Relaxed structures: amorphous Si56Mg38Al6 oxide

A learned potential made each cell by melting and quenching, and DFT then relaxed it at 0 K.

A cell of the glass, with its volume free (Al2Mg15O62Si22), relaxed in r2SCAN+rVV10:
101
Lattice="10.8727 0 0 0 10.8727 0 0 0 10.8727" pbc="T T T"
O 9.348 0.083 0.194
O 7.152 1.648 0.265
O 8.279 4.402 0.421
O 1.008 5.884 0.441
O 6.198 6.955 0.426
Mg 4.358 6.469 0.579
O 8.236 8.636 0.715
Si 9.647 9.453 0.731
Si 8.257 2.805 0.796
O 2.547 3.175 0.771
Si 4.149 3.136 1.1
O 4.808 4.594 1.073
Mg 6.761 5.211 1.366
Mg 0.89 2.268 1.521
O 9.502 2.492 1.89
Si 0.456 5.78 1.934
O 9.829 6.387 2.011
O 7.103 3.169 2.153
O 2.025 9.02 2.191
O 10.188 9.614 2.311
O 4.609 2.225 2.352
O 4.066 7.263 2.402
O 0.345 4.175 2.465
O 1.089 0.749 2.731
Si 0.855 10.028 2.688
O 1.502 6.519 2.932
O 7.217 6.475 2.911
Si 6.112 2.233 3.035
Si 2.633 7.697 2.969
Si 9.837 3.477 3.166
O 6.703 0.746 3.298
Si 8.772 6.292 3.275
Mg 5.76 7.677 3.613
O 8.956 4.699 3.744
O 5.218 9.547 4.184
O 0.79 9.771 4.338
O 10.12 2.478 4.357
O 5.872 3.038 4.406
O 9.379 7.225 4.411
Si 6.457 10.538 4.528
O 2.751 8.052 4.572
Mg 0.432 0.935 4.731
Mg 9.6 9.121 4.937
O 7.679 9.531 4.929
Si 1.615 8.853 5.475
O 5.606 7.345 5.607
O 4.583 4.835 5.719
O 6.094 0.578 5.821
Si 5.052 3.269 5.752
Mg 4.365 9.005 5.931
O 3.767 2.319 5.993
Mg 10.168 6.533 6.045
O 10.092 10.782 6.005
O 1.067 2.087 6.137
O 0.442 8.044 6.131
Mg 10.098 2.968 6.208
O 2.56 9.767 6.394
Si 4.937 6.202 6.533
O 10.737 4.744 6.654
Si 2.428 2.336 6.947
Mg 7.21 8.741 6.911
O 6.188 3.021 6.952
O 8.675 7.337 7.018
O 8.66 1.903 7.098
O 3.627 7 7.146
Al 6.929 1.217 7.181
Si 9.348 0.384 7.335
O 2.383 3.911 7.457
O 7.949 10.496 7.626
O 5.371 9.378 7.671
Si 0.983 4.66 7.818
O 5.795 5.77 7.796
Al 6.655 4.334 8.102
O 2.514 1.331 8.191
O 1.39 6.178 8.213
O 8.246 5.002 8.277
Mg 2.353 10.148 8.279
Si 8.558 6.634 8.464
O 10.363 0.5 8.607
Si 2.807 6.949 8.551
O 5.98 0.881 8.82
O 2.195 8.339 9.031
O 7.487 7.659 9.149
Si 5.253 10.155 9.079
O 0.52 3.98 9.206
O 9.834 6.453 9.401
O 6.328 3.462 9.512
O 3.787 10.502 9.607
Mg 9.549 4.467 9.793
O 3.397 6.062 9.787
Mg 0.552 7.374 9.924
Si 6.046 2.014 10.048
Si 10.24 1.068 10.142
Mg 2.777 1.287 10.109
O 9.372 2.462 10.27
Mg 2.058 4.621 10.335
O 6.091 9.467 10.283
Si 7.01 8.162 10.628
O 0.875 1.248 10.711
O 4.536 2.114 10.682
O 10.86 8.894 10.792

A cell of the glass, with its volume free (Al2Mg15O62Si22), relaxed in r2SCAN+rVV10:
101
Lattice="10.7084 0 0 0 10.7084 0 0 0 10.7084" pbc="T T T"
O 1.532 3.05 0.143
O 7.655 0.447 0.295
Si 8.107 2.042 0.468
Mg 3.334 4.034 0.461
O 5.894 6.648 0.459
O 4.292 2.062 0.62
O 9.743 2.105 0.716
O 10.232 4.683 0.831
O 1.344 8.322 1.042
Si 0.146 3.216 1.063
Si 6.353 5.156 1.08
Si 2.597 7.144 1.099
O 2.138 5.619 1.171
O 7.166 8.757 1.188
O 4.982 4.41 1.419
Si 7.274 10.303 1.582
O 7.256 2.519 1.709
O 9.81 7.58 2.044
Mg 5.396 2.564 2.171
O 3.69 7.64 2.174
O 5.826 0.016 2.297
Mg 0.347 5.598 2.416
O 0.77 3.148 2.58
O 7.087 5.46 2.568
Si 0.462 8.338 2.566
O 8.437 10.346 2.722
O 0.451 9.778 3.167
O 1.255 7.147 3.331
Mg 8.431 6.768 3.555
Si 4.364 7.363 3.63
O 5.634 8.416 3.657
O 3.194 2.874 3.816
O 4.889 5.859 3.817
Si 5.527 10.037 3.759
Si 1.596 2.941 4.002
Si 6.256 4.981 3.955
O 9.826 5.524 3.988
O 5.726 3.443 4.115
Si 8.305 10.179 4.304
O 4.124 10.467 4.406
O 6.762 10.566 4.685
O 1.266 4.382 4.757
O 1.082 1.736 4.949
O 8.454 8.607 4.855
Mg 0.66 10.52 4.883
O 3.508 7.619 4.961
O 7.241 5.501 5.085
O 9.294 0.348 5.229
Al 4.318 3.052 5.184
Mg 1.631 7.046 5.225
Si 10.419 4.76 5.267
O 9.707 3.526 5.913
O 0.844 8.75 5.887
Si 4.038 0.088 6.04
O 4.451 1.613 6.15
O 0.182 5.937 6.417
O 3.918 4.204 6.461
Si 8.014 8.465 6.515
O 2.493 10.476 6.527
O 6.711 7.597 6.577
Mg 4.706 7.727 6.574
Mg 0.277 2.351 6.676
Al 8.598 0.665 6.846
O 4.881 9.713 6.884
Mg 7.054 5.675 7.025
Si 1.869 9.039 7.079
O 7.466 1.904 7.154
O 9.302 7.833 7.242
O 7.757 9.899 7.254
O 2.74 7.705 7.459
O 10.164 0.666 7.696
Si 9.942 6.422 7.713
O 5.151 6.111 7.76
Si 4.499 4.606 7.897
O 8.741 5.399 8.028
O 5.903 3.768 8.206
O 0.922 3.108 8.269
Mg 6.003 10.032 8.435
Si 6.78 2.419 8.495
O 1.197 9.414 8.529
Mg 2.083 6.337 8.868
O 3.227 2.077 9.033
O 0.162 6.606 9.049
Si 0.013 10.529 8.99
O 5.722 1.268 9.052
O 3.508 4.897 9.191
Si 1.655 2.287 9.381
O 6.159 8.386 9.414
Mg 4.8 6.933 9.531
O 7.963 2.51 9.598
O 1.081 0.791 9.776
Si 4.302 1.239 9.962
Mg 8.954 5.182 10.035
O 9.809 9.708 9.952
O 4.015 10.376 9.958
Mg 2.387 9.462 10.204
O 8.401 7.087 10.291
O 3.077 7.5 10.259
Si 7.013 7.773 10.634
O 7.317 4.594 10.707
Mg 10.051 7.954 10.674

A cell of the glass, with its volume free (Al2Mg15O62Si22), relaxed in r2SCAN+rVV10:
101
Lattice="10.6403 0 0 0 10.6403 0 0 0 10.6403" pbc="T T T"
O 7.072 6.05 0.116
Mg 10.533 1.084 0.188
O 3.632 2.475 0.337
O 4.984 7.834 0.344
O 9.083 10.295 0.274
O 10.098 5.432 0.363
Si 6.504 7.544 0.478
O 6.637 1.78 0.784
O 2.584 9.249 0.778
O 2.313 5.634 0.891
O 9.373 2.459 0.96
O 9.847 7.895 0.964
O 4.927 4.73 1.26
Si 9.626 9.351 1.601
Mg 3.741 8.11 1.772
O 0.327 10.299 1.84
Si 3.49 2.354 1.947
Si 3.499 5.133 1.948
Mg 9.25 6.279 1.99
O 6.991 7.445 2.057
O 8.157 4.573 2.182
O 2.386 1.222 2.313
Si 6.414 1.393 2.31
Si 8.846 3.127 2.32
Mg 6.413 5.363 2.381
O 2.936 3.747 2.619
O 4.934 2.041 2.669
O 6.438 10.518 2.709
Si 1.488 0.045 2.92
O 3.689 6.408 2.925
O 8.698 9.34 2.864
O 7.724 2.152 3.155
Al 6.963 8.916 3.161
O 10.2 3.26 3.267
O 4.929 8.69 3.396
O 2.464 9.493 3.484
O 10.147 5.954 3.672
O 0.62 0.586 4.185
O 5.869 5.196 4.259
Si 3.875 9.472 4.346
Si 10.221 4.483 4.376
Mg 4.798 6.93 4.6
O 7.146 8.002 4.666
O 4.182 0.369 4.833
Mg 8.429 2.022 5.109
O 8.947 3.962 5.268
O 2.268 2.121 5.436
O 0.813 4.763 5.413
Mg 0.164 6.805 5.396
O 4.775 2.992 5.454
O 9.813 8.619 5.52
Si 5.636 4.397 5.627
O 3.779 8.509 5.64
Si 0.996 1.02 5.692
Si 3.854 1.705 5.676
Si 8.348 7.949 5.747
O 7.487 0.69 6.091
O 8.838 6.439 6.094
O 10.171 1.625 6.256
O 4.6 5.497 6.381
Mg 1.939 3.823 6.625
O 6.847 4.16 6.636
O 1.483 10.407 6.563
Al 8.478 4.871 6.819
O 1.183 7.378 7.002
O 7.646 8.72 7.022
Mg 0.13 9.097 7.15
Mg 3.233 9.617 7.159
Si 7.14 10.24 7.165
O 3.795 1.249 7.25
O 5.543 10.172 7.528
O 1.244 2.428 7.788
Si 10.294 2.407 7.772
O 9.641 3.886 7.793
Si 4.2 5.346 7.987
O 3.193 4.113 8.119
O 3.47 6.748 8.349
Si 4.864 0.745 8.405
Si 1.956 7.292 8.399
O 8.204 5.864 8.473
O 7.775 10.615 8.686
O 9.747 8.754 8.817
O 2.112 8.895 8.79
O 5.5 5.131 8.921
O 5.74 1.912 8.96
O 9.617 1.764 9.095
Mg 2.352 2.531 9.429
Si 7.066 5.191 9.381
O 1.029 6.425 9.418
O 3.918 10.519 9.375
Si 8.542 9.488 9.581
Mg 7.608 1.726 9.734
Mg 9.605 6.962 9.728
O 7.497 3.714 9.823
O 1.547 0.65 9.954
Mg 9.537 3.718 10.044
O 0.996 3.718 10.146
O 7.463 8.441 10.141
Si 2.505 10.003 10.056
Mg 5.443 3.174 10.586
Si 1.048 5.24 10.619

A cell of the glass, with its volume free (Al4Mg14O62Si21), relaxed in r2SCAN+rVV10:
101
Lattice="10.5848 0 0 0 10.5848 0 0 0 10.5848" pbc="T T T"
O 7.225 7.795 0.036
O 3.902 0.362 0.225
Mg 3.073 2.606 0.229
O 5.107 3.283 0.158
O 0.485 10.433 0.261
O 1.051 5.319 0.58
Si 4.249 7.933 0.834
Si 10.069 5.002 1.001
Si 5.32 10.55 0.954
O 8.179 2.353 1.141
O 9.281 6.374 1.157
O 9.042 8.954 1.18
O 4.395 6.407 1.276
O 2.872 8.648 1.262
Mg 6.297 2.72 1.618
O 5.319 9.011 1.558
Si 10.286 9.883 1.585
O 2.81 2.971 2.045
O 5.677 0.945 2.134
Mg 7.286 8.273 2.206
O 10.231 4.022 2.254
O 9.703 0.537 2.466
O 0.754 9.094 2.535
Si 2.356 9.114 2.761
Mg 8.788 2.95 3.008
Mg 1.554 4.077 2.992
O 6.936 3.67 3.152
Mg 4.386 6.238 3.345
O 6.141 7.224 3.389
Mg 3.226 1.872 3.543
O 2.758 10.509 3.477
O 7.613 9.656 3.576
Si 8.776 0.154 3.77
O 2.896 7.901 3.753
Mg 6.178 0.59 4.158
O 7.995 1.485 4.188
O 3.001 5.057 4.264
O 8.486 5.755 4.292
O 5.002 2.349 4.352
O 1.319 2.361 4.403
Si 6.045 3.553 4.482
O 10.425 7.498 4.523
O 0.456 4.839 4.591
Al 6.905 6.37 4.65
O 5.608 5.103 4.765
O 9.971 10.28 4.822
Si 9.933 5.982 4.913
Mg 1.37 0.536 5.327
O 9.476 3.209 5.324
Si 0.558 3.268 5.524
Al 2.537 8.058 5.456
Si 10.235 8.797 5.503
Si 2.829 5.061 5.881
O 1.204 9.117 5.931
O 6.891 3.385 5.974
O 5.708 0.147 6.056
O 3.088 0.921 6.256
O 2.534 6.602 6.415
O 6.858 6.688 6.408
O 3.78 8.846 6.432
Si 8.38 3.024 6.493
O 1.703 3.964 6.494
O 9.868 6.051 6.531
O 9.062 8.609 6.54
Si 4.223 10.42 6.589
O 0.398 1.915 6.796
O 4.024 4.46 6.774
Mg 5.822 5.071 6.92
O 8.453 1.506 7.203
Al 7.896 7.685 7.391
Mg 3.182 2.809 7.634
O 8.791 4.074 7.676
Mg 6.45 0.764 7.854
Si 9.99 1.314 7.935
Si 9.601 5.47 8.008
O 5.148 2.327 8.183
Mg 3.216 7.865 8.186
O 6.919 8.927 8.217
O 10.447 10.384 8.225
O 4.441 10.413 8.266
O 0.477 5.3 8.645
O 8.648 6.624 8.698
O 5.803 4.876 8.879
O 2.495 1.581 9.115
O 2.202 9.489 9.087
Si 3.233 0.202 9.303
Si 5.829 3.299 9.262
O 9.794 1.948 9.409
O 7.312 2.628 9.364
O 2.772 6.569 9.504
Si 0.563 9.579 9.46
O 2.763 4.105 9.561
O 10.489 8.152 9.634
Si 1.721 5.348 9.674
Si 6.359 8.778 9.707
O 4.77 8.187 9.818
Mg 4.341 5.292 10.195
Si 8.675 2.767 10.27
O 9.281 4.268 10.336
O 6.356 10.354 10.259
Al 9.036 7.578 10.508

A cell of the glass, with its volume free (Al2Mg15O62Si22), relaxed in r2SCAN+rVV10:
101
Lattice="10.6647 0 0 0 10.6647 0 0 0 10.6647" pbc="T T T"
O 1.988 7.352 0.096
O 6.802 6.394 0.216
O 5.223 0.205 0.443
O 6.317 4.071 0.408
Mg 6.471 8.261 0.709
O 0.769 4.738 0.844
Si 5.557 5.501 0.814
Mg 9.303 8.667 0.847
O 7.243 1.598 0.889
Si 1.766 3.397 0.903
O 2.91 9.713 0.88
O 0.986 2.048 1.099
O 9.968 6.798 1.187
Si 2.162 8.312 1.356
O 9.368 10.547 1.609
Si 10.376 5.453 1.908
Si 8.173 0.827 2.074
Mg 5.799 3.213 2.077
O 9.034 4.498 2.067
O 7.84 8.308 2.229
O 5.274 8.762 2.202
O 2.724 3.712 2.26
O 0.877 8.758 2.286
O 5.311 5.276 2.384
Mg 0.346 0.937 2.515
Mg 5.175 0.052 2.573
O 3.026 7.549 2.597
O 4.52 1.901 2.769
O 9.097 2.002 2.833
O 7.014 0.486 3.155
Si 8.588 3.497 3.239
Si 3.162 2.577 3.394
O 0.379 5.623 3.365
Si 4.367 8.192 3.364
O 7.001 3.411 3.58
Si 8.09 7.887 3.73
O 1.958 1.606 3.764
Mg 2.133 6.173 3.871
Si 0.414 8.851 3.893
O 7.876 6.315 4.115
O 9.696 8.034 4.111
Mg 6.086 5.541 4.151
O 3.993 9.64 4.158
O 0.304 10.394 4.203
O 4.795 7.122 4.465
O 9.309 3.86 4.645
Mg 6.662 1.659 4.74
O 3.659 3.266 4.815
Mg 9.697 5.85 4.894
O 1.459 8.001 4.91
O 7.272 8.751 4.898
Mg 1.189 0.96 5.451
O 2.904 5.609 5.531
O 5.222 0.824 5.641
Si 4.347 10.2 5.689
Si 3.733 4.337 6.023
O 5.387 4.77 6.039
O 10.474 2.023 6.145
Si 9.224 2.947 6.056
O 7.754 2.256 6.236
Mg 3.743 7.264 6.302
O 0.101 6.265 6.389
Si 6.705 8.442 6.377
O 5.087 8.904 6.432
Si 0.934 7.585 6.549
O 2.891 10.376 6.473
O 6.863 6.843 6.69
O 10.657 8.851 6.998
O 9.138 4.218 7.076
Si 5.899 5.721 7.346
O 2.238 7.576 7.506
O 7.437 9.222 7.548
O 3.389 3.914 7.573
O 2.034 1.683 7.734
O 4.593 6.45 7.866
Si 2.54 0.211 8.041
Mg 7.095 2.582 8.105
Al 1.99 3.226 8.502
O 6.493 4.715 8.454
Si 10.616 9.399 8.537
Si 9.6 4.261 8.629
O 9.436 10.511 8.593
O 0.514 4.068 8.713
O 1.389 10.075 8.79
Si 7.95 9.951 8.895
O 3.794 0.007 9.029
O 7.067 0.655 9.018
O 5.487 2.348 9.44
O 8.47 3.33 9.393
O 9.168 5.64 9.403
Mg 3.511 7.069 9.404
Mg 4.497 3.98 9.456
O 10.319 8.355 9.695
Al 7.576 4.919 9.996
Mg 0.193 6.558 10.128
O 4.755 8.451 10.109
O 2.662 3.369 10.158
Si 6.238 1.241 10.299
O 7.748 9.175 10.265
Si 4.096 9.861 10.406
O 4.265 5.608 10.538

A cell of the glass, with its volume free (Al2Mg15O62Si22), relaxed in r2SCAN+rVV10:
101
Lattice="10.8632 0 0 0 10.8632 0 0 0 10.8632" pbc="T T T"
Si 4.78 8.627 0.185
Si 7.603 4.504 0.313
O 5.981 4.61 0.275
Mg 8.93 1.317 0.438
O 1.486 2.588 0.383
O 3.38 5.089 0.598
O 0.328 8.646 0.839
O 3.327 8.847 0.831
O 7.775 3.002 0.915
O 5.997 9.166 1.139
Si 2.941 2.1 1.156
Mg 1.933 7.43 1.198
O 8.239 5.64 1.271
Si 6.545 10.69 1.256
Mg 1.877 10.103 1.653
O 5.512 0.872 1.856
O 2.777 0.854 2.204
O 1.613 5.659 2.16
O 9.788 1.93 2.312
O 3.066 3.268 2.291
O 7.849 10.719 2.271
Si 3.102 4.915 2.443
O 4.589 5.633 2.607
O 0.112 10.517 2.624
Mg 10.557 8.681 2.684
Mg 8.361 3.096 2.815
Si 8.49 6.007 2.846
O 1.682 8.499 2.985
O 9.683 7.069 3.057
Mg 4.485 0.297 3.382
Si 10.322 0.866 3.377
O 7.028 6.383 3.417
O 9.179 4.677 3.501
Mg 0.155 5.556 3.601
Si 7.564 0.313 3.842
O 7.165 1.958 3.927
Si 5.609 5.725 3.881
O 2.85 4.632 4.145
Mg 2.701 2.621 4.226
O 3.787 9.579 4.251
O 9.107 0.319 4.393
O 6.003 4.204 4.392
Si 2.375 8.828 4.423
O 6.345 10.379 4.445
O 0.572 1.471 4.481
O 4.506 1.961 4.452
Si 5.904 2.639 4.827
O 4.911 6.643 4.967
O 2.455 7.498 5.246
Mg 5.411 8.801 5.225
O 1.324 9.841 5.267
O 0.784 5.457 5.44
Al 2.569 5.809 5.422
Si 0.97 0.474 5.765
O 6.864 7.811 6.091
O 2.276 1.357 6.224
O 9.584 7.423 6.336
O 6.279 2.389 6.362
O 3.539 5.362 6.822
Al 10.836 6.21 6.763
O 10.701 0.273 6.902
Mg 5.217 6.671 6.891
Si 8.084 7.541 7.035
O 4.642 8.575 7.109
Mg 10.274 9.13 7.315
O 1.069 7.298 7.543
O 8.391 3.299 7.562
Si 3.009 1.478 7.721
O 3.794 2.872 7.665
O 7.647 6.019 7.656
Si 7.047 2.256 7.786
O 3.93 0.169 7.911
O 7.874 0.854 7.931
Mg 9.669 1.649 7.901
O 10.129 5.144 7.906
Si 3.371 4.393 8.126
O 8.397 8.736 8.103
Si 8.616 4.804 8.216
Si 4.104 9.457 8.31
O 1.762 1.461 8.746
O 1.946 4.327 8.786
O 2.737 8.827 8.888
Si 1.477 7.828 8.981
O 6.271 2.718 9.056
O 4.511 5.167 9.054
O 0.228 8.954 9.143
Mg 7.702 10.207 9.209
O 5.114 9.414 9.618
O 10.228 1.931 9.771
O 8.362 4.705 9.794
Si 0.899 1.576 10.097
O 1.574 6.797 10.197
O 9.284 10.289 10.511
Mg 1.629 4.843 10.557
Si 4.72 5.492 10.636
Si 10.738 9.675 10.567
O 7.037 0.481 10.721
O 0.972 0.066 10.785
O 3.947 2.073 10.819
Mg 5.843 2.148 10.829
O 5.069 7.058 10.753
